Relaxed structures from a DFT study of the gas-phase oxidative addition Ir(CH2CHCH2)(CO)3 + H2O → IrH(CH2CHCH2)(OH)(CO)3

They can include metastable forms and fragments. Learned potentials proposed many of the starting structures.

A free molecule (6 C, 7 H, 1 Ir and 4 O atoms, singlet), relaxed in ωB97X-D3(BJ):
18
pbc="F F F"
Ir -0.143 -0.132 -1.244
C 0.915 -0.19 0.676
H 1.652 -1.009 0.664
H 1.458 0.766 0.698
C 0.011 -0.344 1.853
H -0.392 -1.353 2.027
C -0.369 0.634 2.685
H 0.005 1.658 2.566
H -1.056 0.445 3.515
C -1.43 1.109 -0.468
O -2.129 1.879 -0.028
C 1.314 -1.088 -2.101
O 2.198 -1.589 -2.596
C -1.17 -1.684 -0.882
O -1.788 -2.616 -0.667
H -0.843 0.089 -2.727
O 0.992 1.53 -1.554
H 0.773 1.895 -2.418
